Relaxed point defects in Ag5AsS4Br2 (Amm2)

Each is one defect in a periodic cell, named by the atoms that it adds and removes. Nearby atoms may have rearranged, and its site needn't be the most stable one. Unless it was free, the lattice is the bulk crystal's, which may come from another functional.

One S vacancy (Ag20As4Br8S15, charge +2), loosely relaxed in r2SCAN:
47
Lattice="7.6277 0 -6.3714 7.6277 0 6.3714 0 -11.4316 0" pbc="T T T"
Br 7.728 -7.712 -5.167
Br 7.699 -3.775 -5.169
Ag 5.296 -9.314 -3.43
Ag 5.121 -2.031 -3.4
Ag 7.751 -5.792 -3.172
Ag 9.547 -8.453 -3.075
Ag 9.451 -3.05 -3.122
As 3.886 -5.711 -2.985
As 11.627 -5.711 -2.926
Br 7.53 -9.588 -1.954
Br 7.465 -1.865 -1.963
S 2.106 -5.725 -1.698
S 5.691 -5.701 -1.717
S 9.78 -5.72 -1.642
S 3.872 -9.659 -1.168
S 11.433 -9.641 -1.099
S 3.838 -1.811 -1.09
S 11.41 -1.728 -1.119
Ag 2.222 -7.931 -0.469
Ag 5.554 -3.487 -0.457
Ag 5.445 -7.868 -0.419
Ag 13.112 -7.906 -0.364
Ag 2.25 -3.575 -0.402
Ag 13.137 -3.424 -0.405
Ag 14.618 -0.036 -0.436
Ag 9.946 -3.58 -0.277
Ag 9.941 -7.811 -0.207
Ag 7.708 -0.019 0.005
As 3.843 -11.418 0.199
As 11.372 -11.404 0.228
Br 7.627 -7.634 1.199
Br 7.642 -3.849 1.191
S 5.663 -11.421 1.448
S 13.162 -11.424 1.531
S 9.616 -11.418 1.572
S 11.537 -7.463 2.032
S 11.522 -3.978 2.007
S 3.887 -7.496 2.155
S 3.879 -3.931 2.153
Ag 9.749 -2.304 2.603
Ag 5.507 -9.27 2.733
Ag 9.806 -9.148 2.707
Ag 5.441 -2.124 2.74
Ag 7.7 -5.75 3.212
Br 7.674 -2.036 4.345
Br 7.669 -9.422 4.38
S 5.74 -5.69 4.778

One S vacancy (Ag20As4Br8S15), loosely relaxed in r2SCAN:
47
Lattice="7.6277 0 -6.3714 7.6277 0 6.3714 0 -11.4316 0" pbc="T T T"
Br 7.715 -7.743 -5.204
Br 7.685 -3.908 -5.217
Ag 5.555 -9.207 -3.661
Ag 5.286 -2.115 -3.452
Ag 9.552 -2.878 -3.322
Ag 7.734 -5.797 -3.174
Ag 9.647 -8.546 -3.077
As 3.879 -5.736 -2.982
As 11.582 -5.68 -2.944
Br 7.595 -1.826 -2.039
Br 7.602 -9.62 -1.943
S 2.085 -5.744 -1.702
S 5.678 -5.73 -1.701
S 9.753 -5.694 -1.658
S 3.855 -9.732 -1.071
S 11.403 -9.681 -1.086
S 3.813 -1.753 -1.1
S 11.401 -1.77 -1.038
Ag 14.648 -11.356 -0.458
Ag 5.516 -7.974 -0.481
Ag 13.151 -7.981 -0.484
Ag 2.295 -7.936 -0.468
Ag 2.22 -3.52 -0.526
Ag 5.402 -3.545 -0.42
Ag 13.009 -3.558 -0.273
Ag 9.775 -3.52 -0.344
Ag 10.026 -7.757 -0.179
Ag 7.572 -0.08 0.129
As 11.392 -11.416 0.271
As 3.53 -0.036 0.372
Br 7.675 -7.513 1.143
Br 7.602 -3.704 1.196
S 5.492 -0.019 1.501
S 13.217 -0.008 1.538
S 9.624 0.001 1.573
S 11.496 -7.508 2.073
S 3.849 -7.434 2.09
S 11.47 -3.979 2.052
S 3.95 -3.901 2.128
Ag 5.545 -9.182 2.441
Ag 9.85 -2.204 2.83
Ag 5.237 -1.947 3.006
Ag 10.118 -9.443 3.066
Ag 7.696 -5.634 3.175
Br 7.609 -9.392 4.256
Br 7.615 -2.022 4.404
S 5.715 -5.712 4.732

One S vacancy (Ag20As4Br8S15, charge +1, atomic moments summing to 0.8 μB), relaxed in r2SCAN:
47
Lattice="7.6277 0 -6.3714 7.6277 0 6.3714 0 -11.4316 0" pbc="T T T"
Br 7.716 -7.715 -5.17
Br 7.644 -3.831 -5.173
Ag 5.529 -9.212 -3.687
Ag 5.131 -2.005 -3.342
Ag 7.733 -5.777 -3.169
Ag 9.488 -2.969 -3.222
Ag 9.612 -8.528 -3.063
As 3.888 -5.713 -2.976
As 11.594 -5.694 -2.933
Br 7.564 -9.633 -1.956
Br 7.504 -1.863 -1.992
S 2.099 -5.738 -1.693
S 5.684 -5.722 -1.698
S 9.754 -5.71 -1.657
S 3.851 -9.71 -1.112
S 11.416 -9.675 -1.115
S 3.801 -1.808 -1.058
S 11.375 -1.765 -1.081
Ag 14.652 -11.368 -0.456
Ag 5.521 -7.964 -0.512
Ag 2.146 -3.531 -0.476
Ag 13.147 -7.984 -0.443
Ag 2.296 -7.919 -0.407
Ag 5.446 -3.551 -0.402
Ag 9.839 -3.575 -0.289
Ag 13.025 -3.525 -0.333
Ag 10.021 -7.783 -0.186
Ag 7.647 -0.095 0.073
As 11.382 -11.412 0.229
As 3.69 -0.015 0.308
Br 7.68 -7.529 1.136
Br 7.605 -3.765 1.208
S 5.587 -0.002 1.493
S 13.192 -0.018 1.514
S 9.635 -11.415 1.572
S 11.5 -3.962 2.045
S 3.856 -7.457 2.116
S 11.499 -7.48 2.066
S 3.921 -3.906 2.149
Ag 5.631 -9.147 2.432
Ag 9.758 -2.269 2.654
Ag 10.055 -9.353 2.983
Ag 5.296 -1.989 2.954
Ag 7.7 -5.698 3.202
Br 7.636 -9.376 4.299
Br 7.655 -2 4.386
S 5.72 -5.718 4.748
